Relaxed surfaces of Hf2TiN (P63/mmc)

Miller indices refer to the conventional cell with roughly a = 3.1 Å, c = 15.0 Å. A slab's termination, or an adsorbate's site, needn't be the most stable one. Unless it was free, the lattice is the bulk crystal's, which may come from another functional.

A (10-18) slab (28 Hf, 14 N and 14 Ti atoms), relaxed in r2SCAN:
56
Lattice="3.1559 0 0 0 26.5124 0 0 0 25.427" pbc="T T F"
Hf 1.578 2.874 7.708
Ti 1.578 24.732 7.737
Hf 0 15.449 8.016
N 0 4.383 8.08
N 0 17.51 8.185
Hf 0 19.6 8.189
Hf 1.578 5.775 8.746
Hf 0 0.464 9.053
Ti 1.578 9.154 9.08
Ti 0 22.658 9.152
Hf 1.578 12.917 9.418
N 1.578 15.213 9.502
N 1.578 2.008 9.627
Hf 1.578 17.482 9.72
Hf 0 3.539 10.281
Ti 1.578 20.377 10.523
Ti 0 7.499 10.606
Hf 1.578 24.719 10.592
N 0 12.884 10.954
Hf 0 10.602 11.086
Hf 0 15.139 11.085
N 0 26.246 11.151
Hf 1.578 1.246 11.721
Ti 1.578 5.431 11.912
Ti 0 18.207 12.142
Hf 0 22.486 12.138
Hf 1.578 12.917 12.584
N 1.578 10.734 12.714
N 1.578 23.99 12.714
Hf 1.578 8.551 12.843
Ti 0 3.261 13.285
Hf 0 25.494 13.289
Ti 1.578 16.037 13.515
Hf 1.578 20.222 13.706
Hf 0 6.329 14.342
Hf 0 10.867 14.341
N 0 21.735 14.276
N 0 8.584 14.473
Ti 0 13.97 14.821
Hf 1.578 23.261 14.835
Ti 1.578 1.091 14.904
Hf 0 17.929 15.146
Hf 1.578 3.987 15.707
N 1.578 19.46 15.8
N 1.578 6.255 15.925
Hf 1.578 8.551 16.009
Ti 1.578 12.314 16.347
Ti 0 25.322 16.275
Hf 0 21.004 16.374
Hf 1.578 15.693 16.681
Hf 0 1.868 17.238
N 0 3.958 17.242
N 0 17.085 17.347
Hf 0 6.02 17.411
Hf 1.578 18.594 17.719
Ti 1.578 23.248 17.69

A (10-14) slab (20 Hf, 10 N and 10 Ti atoms), relaxed in r2SCAN:
40
Lattice="3.1559 0 0 0 18.5566 0 0 0 25.3061" pbc="T T F"
Ti 0 1.863 7.675
Hf 0 17.296 7.664
N 0 6.05 8.134
Hf 1.578 4.451 8.227
Hf 1.578 7.568 8.252
N 0 15.406 8.463
Hf 0 13.407 9.02
Ti 0 10.086 9.151
Ti 1.578 0.364 9.57
Hf 1.578 15.969 9.911
Hf 0 2.834 10.407
N 1.578 4.435 10.407
Hf 0 6.076 10.465
N 1.578 13.789 10.465
Ti 1.578 8.583 11.045
Hf 1.578 11.637 11.124
Hf 0 14.286 12.074
Ti 0 17.289 12.058
Hf 1.578 1.232 12.63
N 0 2.837 12.653
Hf 1.578 4.443 12.676
N 0 12.116 12.653
Ti 0 6.943 13.248
Hf 0 9.946 13.232
Hf 1.578 12.595 14.182
Ti 1.578 15.649 14.262
N 1.578 10.442 14.841
Hf 0 18.156 14.841
N 1.578 1.24 14.899
Hf 0 2.841 14.899
Hf 1.578 8.262 15.395
Ti 1.578 5.311 15.736
Ti 0 14.145 16.155
Hf 0 10.824 16.286
N 0 8.826 16.843
Hf 1.578 1.224 17.079
Hf 1.578 16.663 17.054
N 0 18.182 17.173
Ti 0 3.811 17.631
Hf 0 6.935 17.642

A (10-13) slab (20 Hf, 10 N and 10 Ti atoms), relaxed in r2SCAN with the first 16 atoms held:
40
Lattice="3.1559 0 0 1.578 17.0897 0 0 0 26.0264" pbc="T T F"
Ti 3.156 2.415 10.897
Hf 1.578 8.176 10.933
Hf 3.156 13.743 10.862
N 3.156 6.578 11.097
Hf 1.578 4.979 11.261
Ti 3.156 10.741 11.297
Hf 1.578 16.503 11.332
N 1.578 14.467 12.296
Ti 1.578 1.103 13.295
Hf 3.156 6.865 13.331
Hf 1.578 12.432 13.26
N 1.578 5.267 13.495
Hf 3.156 3.668 13.659
Ti 1.578 9.43 13.695
Hf 3.156 15.191 13.73
N 3.156 13.156 14.694
N 1.578 16.858 7.667
Hf 1.578 15.03 8.496
N 1.578 7.886 8.62
Hf 3.156 9.405 8.571
Hf 1.578 0.583 8.691
Ti 1.578 3.734 8.719
Hf 3.156 6.331 8.912
Ti 1.578 11.915 9.199
N 3.156 15.755 9.836
Hf 1.578 5.537 15.714
Hf 3.156 11.11 15.672
Ti 1.578 16.842 15.798
N 3.156 3.934 15.912
Hf 1.578 2.292 16.028
Hf 1.578 13.864 16.115
Ti 3.156 8.069 16.209
N 1.578 11.861 17.066
Ti 3.156 15.612 17.871
Hf 3.156 4.192 18.068
Hf 1.578 9.856 18.065
Ti 1.578 6.778 18.333
Hf 3.156 1.109 18.431
N 1.578 2.619 18.353
Hf 3.156 12.502 18.448

A (30-31) slab (48 Hf, 24 N and 24 Ti atoms), relaxed in r2SCAN with the first 43 atoms held:
96
Lattice="3.1559 0 0 1.578 45.0656 0 0 0 28.1858" pbc="T T F"
Hf 3.156 35.874 11.739
N 3.156 7.152 11.819
Hf 1.578 23.495 11.9
Ti 3.156 40.937 12.047
Hf 1.578 28.336 12.194
N 3.156 14.635 12.274
Hf 1.578 0.934 12.354
Ti 1.578 33.399 12.502
Hf 1.578 5.775 12.649
N 3.156 22.118 12.729
Hf 1.578 38.461 12.809
Ti 1.578 10.838 12.956
Hf 1.578 43.302 13.103
N 3.156 29.602 13.184
Hf 1.578 15.901 13.264
Ti 3.156 3.3 13.411
Hf 1.578 20.742 13.558
N 3.156 37.085 13.638
Hf 3.156 8.362 13.718
Ti 1.578 25.805 13.866
Hf 3.156 13.203 14.013
N 3.156 44.568 14.093
Hf 1.578 30.868 14.173
Ti 3.156 18.266 14.32
N 1.578 6.986 14.548
Hf 1.578 35.709 14.467
Hf 3.156 23.329 14.628
Ti 1.578 40.771 14.775
Hf 3.156 28.17 14.922
N 1.578 14.469 15.002
Hf 3.156 0.769 15.083
Ti 3.156 33.233 15.23
Hf 3.156 5.61 15.377
N 1.578 21.953 15.457
Hf 3.156 38.296 15.537
Ti 3.156 10.672 15.684
Hf 3.156 43.137 15.831
N 1.578 29.436 15.912
Hf 3.156 15.735 15.992
Ti 1.578 3.134 16.139
Hf 3.156 20.576 16.286
Hf 1.578 8.197 16.447
N 1.578 36.919 16.366
Ti 1.578 11.153 7.824
Hf 1.578 43.67 7.827
Hf 3.156 8.641 8.341
N 3.156 44.938 8.541
Hf 3.156 13.584 8.642
Ti 1.578 26.082 8.742
N 1.578 7.286 9.041
Hf 3.156 23.57 9.243
N 1.578 14.844 9.502
Hf 3.156 28.53 9.533
Hf 3.156 1.072 9.622
Ti 1.578 41.13 9.67
N 1.578 22.211 9.936
Hf 3.156 6.019 9.951
Ti 3.156 11.014 10.106
Hf 3.156 38.56 10.158
N 1.578 29.792 10.361
Hf 3.156 43.479 10.408
Hf 3.156 15.991 10.559
N 1.578 37.209 10.829
Ti 1.578 3.452 10.934
Hf 3.156 20.947 10.857
Hf 1.578 8.589 11.006
Ti 3.156 25.963 11.025
Hf 1.578 13.308 11.293
Hf 3.156 30.95 11.426
N 1.578 44.783 11.359
Ti 1.578 18.408 11.867
Ti 3.156 25.663 16.319
Hf 1.578 13.119 16.759
Hf 3.156 30.76 16.894
N 1.578 44.384 16.868
Ti 1.578 18.107 17.16
Hf 3.156 35.466 17.179
Hf 1.578 23.124 17.329
Ti 3.156 40.476 17.3
N 3.156 6.87 17.358
Hf 1.578 28.077 17.625
Hf 1.578 0.554 17.709
N 3.156 14.279 17.826
Hf 1.578 5.521 18.015
Ti 1.578 33.054 18.087
Hf 1.578 38.042 18.224
N 3.156 21.86 18.25
Ti 3.156 3.001 18.461
Hf 1.578 15.54 18.653
N 3.156 29.223 18.684
Hf 1.578 20.501 18.944
N 3.156 36.766 19.145
Ti 3.156 17.988 19.444
Hf 1.578 30.481 19.546
Hf 1.578 35.422 19.846
Ti 3.156 32.91 20.372

A (10-16) slab (24 Hf, 12 N and 12 Ti atoms), relaxed in r2SCAN with the first 16 atoms held:
48
Lattice="3.1559 0 0 0 22.2204 0 0 0 24.9456" pbc="T T F"
Ti 1.578 6.916 11.243
Hf 1.578 21.68 11.189
Hf 1.578 14.373 11.298
N 0 1.025 11.551
N 1.578 12.135 11.551
Hf 1.578 9.897 11.803
Hf 1.578 2.59 11.913
Ti 1.578 17.354 11.858
Hf 0 19.663 13.033
Ti 0 4.899 13.088
Hf 0 12.356 13.142
N 0 10.118 13.395
N 1.578 21.228 13.395
Hf 0 7.88 13.648
Ti 0 15.337 13.702
Hf 0 0.573 13.757
Hf 1.578 18.186 7.626
Hf 1.578 3.591 7.662
N 0 5.151 7.787
Ti 1.578 10.328 7.995
N 1.578 16.137 7.991
Hf 1.578 6.634 8.179
Hf 1.578 14.054 8.179
Ti 1.578 21.303 8.288
Hf 0 1.473 9.367
Hf 0 16.419 9.508
Ti 0 8.77 9.63
N 1.578 3.072 9.721
N 0 14.146 9.659
Ti 0 19.422 9.819
Hf 0 11.882 9.954
Hf 0 4.679 10.097
Hf 1.578 17.574 14.848
Hf 1.578 10.371 14.991
Ti 1.578 2.831 15.127
N 0 19.181 15.225
N 1.578 8.107 15.286
Ti 1.578 13.484 15.316
Hf 1.578 5.835 15.438
Hf 1.578 20.78 15.578
Ti 0 0.95 16.657
Hf 0 8.199 16.767
Hf 0 15.619 16.767
N 0 6.116 16.955
Ti 0 11.926 16.951
N 1.578 17.102 17.159
Hf 0 4.067 17.32
Hf 0 18.663 17.284

A (10-15) slab (24 Hf, 12 N and 12 Ti atoms), relaxed in r2SCAN with the first 18 atoms held:
48
Lattice="3.1559 0 0 1.578 20.2873 0 0 0 26.7835" pbc="T T F"
Hf 1.578 10.718 11.203
Hf 1.578 0.267 11.54
N 3.156 1.859 11.758
Hf 1.578 3.451 11.976
Hf 3.156 13.288 12.313
Ti 3.156 16.307 12.6
N 3.156 11.082 12.768
Ti 3.156 5.857 12.937
Hf 3.156 8.877 13.223
Hf 1.578 18.713 13.56
N 1.578 0.018 13.778
Hf 3.156 1.61 13.997
Hf 1.578 11.447 14.333
Ti 1.578 14.466 14.62
N 1.578 9.241 14.788
Ti 1.578 4.016 14.957
Hf 1.578 7.035 15.243
Hf 3.156 16.872 15.58
Hf 1.578 3.942 7.664
N 3.156 5.509 7.669
Hf 1.578 7.001 7.925
Hf 3.156 16.784 8.313
Ti 3.156 19.949 8.662
N 3.156 14.79 8.868
Ti 3.156 9.442 9.047
Hf 3.156 12.728 9.234
Hf 3.156 2.077 9.541
N 1.578 3.707 9.767
Hf 3.156 5.331 10.005
Hf 1.578 15.194 10.358
Ti 1.578 18.213 10.385
N 1.578 12.949 10.707
Ti 1.578 7.79 10.785
N 1.578 18.463 15.832
Hf 3.156 20.061 16.029
Hf 3.156 9.647 16.358
Ti 3.156 12.762 16.41
N 3.156 7.426 16.852
Ti 3.156 2.179 17.151
Hf 3.156 5.183 17.212
Hf 1.578 15.045 17.634
N 3.156 16.561 17.915
Hf 1.578 18.145 17.995
Ti 1.578 11.358 18.178
Hf 1.578 7.658 18.32
N 1.578 5.6 18.696
Ti 1.578 0.446 18.83
Hf 1.578 3.597 19.242
